Relaxed structures from a DFT study of a free-standing (100) film of 6 cation layers cut from monoclinic (P21/c) ZrO2; with 4 H2O taken up on each face per 28 Å² cell

They can include metastable forms, forms that only their symmetry keeps from distorting, and reference structures, such as a clean host or a free molecule. Many lattices were held, and may come from another functional. Learned potentials proposed many of the starting structures, and made any amorphous part.

A film (16 H, 32 O and 12 Zr atoms), relaxed in r2SCAN+rVV10:
60
Lattice="5.2336 0 0 0 5.2913 0 0 0 34.3" pbc="T T F"
H 1.337 1.557 6.995
H 1.275 4.202 6.995
O 1.331 0.653 7.365
O 1.28 3.298 7.364
H 2.186 0.587 7.853
H 0.427 3.233 7.854
H 0.702 0.919 9.033
H 3.773 1.342 8.985
H 1.912 3.564 9.034
H 4.074 3.989 8.985
O 3.334 0.485 9.149
O 4.512 3.132 9.149
O 0.739 1.058 10.009
O 1.873 3.702 10.009
Zr 2.441 0.279 10.962
Zr 0.171 2.925 10.962
O 3.881 1.582 11.841
O 3.963 4.228 11.841
O 1.357 1.654 12.342
O 1.253 4.3 12.342
Zr 5.028 0.33 13.225
Zr 2.815 2.976 13.226
O 4.414 2.146 14.249
O 3.429 4.792 14.249
O 0.813 0.275 15.004
O 1.795 2.921 15.004
Zr 0.206 2.095 16.027
Zr 2.401 4.741 16.027
O 3.877 0.744 16.897
O 3.964 3.39 16.897
O 1.349 0.864 17.421
O 1.259 3.51 17.422
Zr 2.823 2.159 18.291
Zr 5.018 4.805 18.291
O 4.413 1.339 19.313
O 3.429 3.984 19.313
O 1.798 2.115 20.07
O 0.81 4.76 20.07
Zr 0.197 1.29 21.092
Zr 2.412 3.936 21.092
O 3.975 2.612 21.976
O 3.869 5.257 21.977
O 1.346 0.038 22.474
O 1.265 2.684 22.475
Zr 2.786 1.341 23.355
Zr 5.059 3.987 23.355
O 4.488 0.566 24.308
O 3.36 3.211 24.31
O 1.885 1.134 25.162
O 0.73 3.78 25.16
H 1.465 0.27 25.338
H 4.546 0.745 25.274
H 1.151 2.917 25.336
H 3.303 3.389 25.276
H 3.041 1.143 26.445
H 4.812 3.789 26.445
O 3.889 1.063 26.94
O 3.966 3.708 26.944
H 4.016 1.96 27.302
H 3.839 4.606 27.305

A film (16 H, 32 O and 12 Zr atoms), relaxed in r2SCAN+rVV10:
60
Lattice="5.2336 0 0 0 5.2913 0 0 0 34.3" pbc="T T F"
H 1.391 2.338 6.995
H 1.222 4.984 6.996
O 1.355 0.59 7.356
O 1.258 3.236 7.355
H 2.201 0.504 7.854
H 0.412 3.15 7.854
H 0.694 0.899 9.021
H 3.772 1.362 8.969
H 1.92 3.544 9.021
H 4.075 4.008 8.969
O 3.35 0.498 9.143
O 4.497 3.144 9.143
O 0.747 1.073 9.989
O 1.866 3.718 9.989
Zr 2.443 0.291 10.947
Zr 0.17 2.936 10.946
O 3.883 1.592 11.827
O 3.963 4.238 11.828
O 1.359 1.664 12.325
O 1.254 4.31 12.326
Zr 5.029 0.339 13.211
Zr 2.816 2.985 13.211
O 4.415 2.157 14.234
O 3.431 4.803 14.235
O 0.815 0.289 14.989
O 1.796 2.935 14.989
Zr 0.208 2.112 16.012
Zr 2.403 4.757 16.012
O 3.878 0.759 16.882
O 3.966 3.405 16.882
O 1.349 0.882 17.406
O 1.261 3.527 17.406
Zr 2.824 2.175 18.276
Zr 5.019 4.821 18.276
O 4.412 1.352 19.299
O 3.433 3.998 19.3
O 1.796 2.132 20.052
O 0.814 4.778 20.053
Zr 0.198 1.304 21.077
Zr 2.413 3.949 21.077
O 3.969 2.622 21.966
O 3.876 5.268 21.967
O 1.347 0.05 22.458
O 1.265 2.695 22.459
Zr 2.786 1.366 23.345
Zr 5.06 4.012 23.345
O 4.48 0.592 24.295
O 3.367 3.237 24.296
O 1.906 1.082 25.162
O 0.708 3.728 25.161
H 4.528 0.665 25.275
H 3.32 3.31 25.276
H 1.39 1.866 25.427
H 1.225 4.512 25.426
H 3.022 0.826 26.451
H 4.827 3.472 26.451
O 3.868 0.765 26.955
O 3.982 3.411 26.956
H 3.964 2.499 27.305
H 3.886 5.144 27.304

A film (16 H, 32 O and 12 Zr atoms), relaxed in r2SCAN+rVV10:
60
Lattice="5.2336 0 0 0 5.2913 0 0 0 34.3" pbc="T T F"
H 1.348 1.803 6.987
H 1.266 4.449 6.987
O 1.366 0.891 7.335
O 1.248 3.536 7.334
H 2.212 0.827 7.839
H 0.402 3.473 7.838
H 4.006 2.424 8.863
H 3.842 5.07 8.863
H 0.705 0.977 9.012
H 1.909 3.623 9.012
O 3.323 0.56 9.129
O 4.525 3.206 9.129
O 0.75 1.044 9.994
O 1.864 3.689 9.993
Zr 2.444 0.267 10.945
Zr 0.171 2.913 10.945
O 3.883 1.585 11.831
O 3.965 4.23 11.831
O 1.354 1.655 12.323
O 1.261 4.301 12.323
Zr 5.03 0.329 13.213
Zr 2.817 2.974 13.213
O 4.413 2.138 14.24
O 3.435 4.784 14.241
O 0.82 0.271 14.989
O 1.794 2.917 14.988
Zr 0.21 2.085 16.015
Zr 2.404 4.73 16.015
O 3.881 0.734 16.886
O 3.967 3.379 16.885
O 1.352 0.851 17.409
O 1.263 3.496 17.409
Zr 2.827 2.146 18.28
Zr 5.021 4.791 18.28
O 4.415 1.318 19.303
O 3.434 3.964 19.304
O 1.8 2.092 20.057
O 0.815 4.738 20.057
Zr 0.201 1.261 21.081
Zr 2.415 3.907 21.081
O 3.976 2.583 21.964
O 3.873 5.229 21.965
O 1.351 0.009 22.465
O 1.266 2.655 22.465
Zr 2.79 1.315 23.344
Zr 5.06 3.96 23.344
O 4.494 0.541 24.294
O 3.356 3.187 24.295
O 1.899 1.111 25.158
O 0.718 3.757 25.157
H 1.464 0.253 25.326
H 4.538 0.689 25.268
H 1.153 2.898 25.325
H 3.313 3.335 25.269
H 3.054 1.036 26.449
H 4.8 3.681 26.449
O 3.908 0.978 26.938
O 3.947 3.624 26.94
H 3.905 0.076 27.312
H 3.95 2.721 27.313
